Relaxed point defects in Hf12ZrN7 (R-3)

Each is one defect in a periodic cell, named by the atoms that it adds and removes. Nearby atoms may have rearranged, and its site needn't be the most stable one. Unless it was free, the lattice is the bulk crystal's, which may come from another functional.

One interstitial Li atom (Hf48LiN28Zr4), relaxed in r2SCAN with the lattice free:
81
Lattice="5.7717 -9.9977 -0.0096 5.7981 10.013 -0.002 -0.0458 -26.6773 10.5407" pbc="T T T"
Zr 0.01 -0.011 0.01
Hf 8.46 0.747 0.02
Hf 2.222 2.29 0.024
Hf 4.491 4.537 0.007
Hf 6.701 6.932 0.043
N 5.348 -11.826 1.319
N 7.556 -9.474 1.324
N 4.418 -8.749 1.315
N 5.795 -3.38 1.306
N 7.126 2.026 1.276
N 4.004 2.806 1.286
N 6.251 5.128 1.272
Hf 4.932 -13.617 2.579
Hf 7.092 -11.217 2.61
Hf 4.047 -10.565 2.583
Hf 9.313 -8.932 2.607
Hf 6.153 -8.266 2.594
Hf 3.073 -7.486 2.572
Hf 8.496 -5.873 2.647
Hf 5.399 -5.12 2.647
Hf 7.509 -2.833 2.637
Hf 4.446 -2.167 2.618
Hf 6.645 0.245 2.639
Zr 5.815 3.327 2.592
Hf 2.24 -4.43 2.652
N 5.333 -18.486 3.922
N 7.568 -16.193 3.945
N 4.466 -15.357 3.918
N 5.708 -10.018 3.927
N 7.133 -4.642 3.92
N 4.007 -3.902 3.917
N 6.238 -1.578 3.877
Hf 4.92 -20.391 5.116
Hf 4.117 -17.103 5.141
Hf 7.059 -17.93 5.232
Hf 9.338 -15.662 5.205
Hf 6.204 -14.932 5.224
Hf 3.097 -14.107 5.219
Zr 5.783 -3.371 5.245
Hf 8.434 -12.585 5.257
Hf 5.325 -11.762 5.276
Hf 2.198 -11.084 5.298
Hf 7.387 -9.53 5.269
Hf 4.426 -8.796 5.293
Hf 6.711 -6.43 5.316
Li 3.614 -18.961 6.533
N 5.326 -25.172 6.563
N 7.527 -22.836 6.591
N 4.385 -22.124 6.582
N 5.8 -16.685 6.575
N 7.059 -11.343 6.565
N 3.957 -10.529 6.571
N 6.187 -8.218 6.571
Hf 6.106 -21.58 7.841
Hf 4.87 -26.953 7.867
Hf 7.051 -24.558 7.862
Hf 4.03 -23.931 7.856
Hf 9.275 -22.29 7.863
Hf 2.975 -20.935 7.881
Zr 11.508 -20.032 7.9
Hf 7.5 -16.142 7.92
Hf 4.419 -15.514 7.895
Hf 6.577 -13.121 7.918
Hf 8.462 -19.237 7.958
Hf 5.445 -18.404 8.004
Hf 2.115 -17.755 8.043
N 5.263 -31.854 9.224
N 7.502 -29.547 9.249
N 4.397 -28.745 9.237
N 5.74 -23.34 9.193
N 7.142 -17.939 9.23
N 3.974 -17.221 9.218
N 6.171 -14.897 9.195
Hf 4.83 -33.649 10.48
Hf 7.016 -31.285 10.5
Hf 4.017 -30.567 10.512
Hf 9.306 -29.013 10.489
Hf 6.124 -28.292 10.519
Hf 3.079 -27.451 10.517
Hf 5.334 -25.104 10.531
Hf 7.455 -22.839 10.533
